Relaxed crystal structures

Ti7RuO16 (Immm), relaxed in r2SCANh:
{"group": "Immm", "cell": {"a": 6.466, "b": 6.494, "c": 11.833}, "sites": [["Ti", "2a", 0, 0, 0], ["Ti", "4i", 0, 0, 0.2505], ["Ti", "4j", 0.5, 0, 0.1239], ["Ti", "4j", 0.5, 0, 0.3723], ["Ru", "2c", 0.5, 0.5, 0], ["O", "4e", 0.3058, 0, 0], ["O", "4f", 0.1985, 0.5, 0], ["O", "8l", 0, 0.1954, 0.1241], ["O", "8l", 0, 0.1991, 0.3708], ["O", "8m", 0.3053, 0, 0.2509]]}

GaTi7O16 (Immm), relaxed in r2SCANh:
{"group": "Immm", "cell": {"a": 6.465, "b": 6.475, "c": 11.804}, "sites": [["Ga", "2a", 0, 0, 0], ["Ti", "2c", 0.5, 0.5, 0], ["Ti", "4i", 0, 0, 0.2474], ["Ti", "4j", 0.5, 0, 0.1254], ["Ti", "4j", 0.5, 0, 0.3776], ["O", "4g", 0, 0.3054, 0], ["O", "4h", 0, 0.3038, 0.5], ["O", "8l", 0, 0.3035, 0.2496], ["O", "8m", 0.1957, 0, 0.375], ["O", "8m", 0.1989, 0, 0.1269]]}

LaTi7O16 (Immm), relaxed in r2SCANh:
{"group": "Immm", "cell": {"a": 6.478, "b": 6.629, "c": 12.417}, "sites": [["La", "2a", 0, 0, 0], ["Ti", "2c", 0.5, 0.5, 0], ["Ti", "4i", 0, 0, 0.2589], ["Ti", "4j", 0.5, 0, 0.1251], ["Ti", "4j", 0.5, 0, 0.3608], ["O", "4g", 0, 0.344, 0], ["O", "4h", 0, 0.3121, 0.5], ["O", "8l", 0, 0.3033, 0.2459], ["O", "8m", 0.1924, 0, 0.3798], ["O", "8m", 0.2127, 0, 0.1517]]}

InTi7O16 (Immm), relaxed in r2SCANh:
{"group": "Immm", "cell": {"a": 6.522, "b": 6.554, "c": 11.965}, "sites": [["In", "2a", 0, 0, 0], ["Ti", "2c", 0.5, 0.5, 0], ["Ti", "4i", 0, 0, 0.2534], ["Ti", "4j", 0.5, 0, 0.126], ["Ti", "4j", 0.5, 0, 0.3768], ["O", "4g", 0, 0.3156, 0], ["O", "4h", 0, 0.3069, 0.5], ["O", "8l", 0, 0.3033, 0.2482], ["O", "8m", 0.1947, 0, 0.3774], ["O", "8m", 0.2066, 0, 0.1396]]}

ZrTi7O16 (Immm), relaxed in r2SCANh:
{"group": "Immm", "cell": {"a": 6.51, "b": 6.546, "c": 11.949}, "sites": [["Zr", "2a", 0, 0, 0], ["Ti", "2c", 0.5, 0.5, 0], ["Ti", "4i", 0, 0, 0.2545], ["Ti", "4j", 0.5, 0, 0.1265], ["Ti", "4j", 0.5, 0, 0.3735], ["O", "4g", 0, 0.3136, 0], ["O", "4h", 0, 0.307, 0.5], ["O", "8l", 0, 0.305, 0.2489], ["O", "8m", 0.1946, 0, 0.3772], ["O", "8m", 0.2007, 0, 0.135]]}

HfTi7O16 (Immm), relaxed in r2SCANh:
{"group": "Immm", "cell": {"a": 6.51, "b": 6.538, "c": 11.929}, "sites": [["Hf", "2a", 0, 0, 0], ["Ti", "2c", 0.5, 0.5, 0], ["Ti", "4i", 0, 0, 0.2542], ["Ti", "4j", 0.5, 0, 0.1263], ["Ti", "4j", 0.5, 0, 0.3736], ["O", "4g", 0, 0.3127, 0], ["O", "4h", 0, 0.3066, 0.5], ["O", "8l", 0, 0.3049, 0.2488], ["O", "8m", 0.1945, 0, 0.3768], ["O", "8m", 0.2005, 0, 0.1337]]}

Ti7NbO16 (Immm), relaxed in r2SCANh:
{"group": "Immm", "cell": {"a": 6.513, "b": 6.536, "c": 11.837}, "sites": [["Ti", "2a", 0, 0, 0], ["Ti", "4i", 0, 0, 0.2446], ["Ti", "4j", 0.5, 0, 0.1243], ["Ti", "4j", 0.5, 0, 0.3715], ["Nb", "2c", 0.5, 0.5, 0], ["O", "4e", 0.3049, 0, 0], ["O", "4f", 0.195, 0.5, 0], ["O", "8l", 0, 0.1964, 0.1245], ["O", "8l", 0, 0.1978, 0.3735], ["O", "8m", 0.3042, 0, 0.2505]]}

Ti7VO16 (Immm), relaxed in r2SCANh:
{"group": "Immm", "cell": {"a": 6.444, "b": 6.459, "c": 11.793}, "sites": [["Ti", "2a", 0, 0, 0], ["Ti", "4i", 0, 0, 0.2519], ["Ti", "4j", 0.5, 0, 0.1242], ["Ti", "4j", 0.5, 0, 0.3737], ["V", "2c", 0.5, 0.5, 0], ["O", "4e", 0.3049, 0, 0], ["O", "4f", 0.2029, 0.5, 0], ["O", "8l", 0, 0.1954, 0.3749], ["O", "8l", 0, 0.1962, 0.1246], ["O", "8m", 0.3051, 0, 0.2505]]}

HfTi7O16 (Imm2), no spin, relaxed in r2SCANh:
{"group": "Imm2", "cell": {"a": 11.939, "b": 6.502, "c": 6.559}, "sites": [["Hf", "2a", 0, 0, -0.0017], ["Ti", "2b", 0, 0.5, 0.5229], ["Ti", "4c", 0.2542, 0, 0.0113], ["Ti", "4c", 0.3728, 0, 0.516], ["Ti", "4c", 0.1259, 0, 0.4992], ["O", "2a", 0, 0, 0.3121], ["O", "2a", 0, 0, 0.6869], ["O", "2b", 0, 0.5, 0.8074], ["O", "2b", 0, 0.5, 0.1925], ["O", "4c", 0.2485, 0, 0.3055], ["O", "4c", 0.2487, 0, 0.6952], ["O", "8e", 0.3767, 0.1946, 0.0016], ["O", "8e", 0.1337, 0.2004, 0.0006]]}
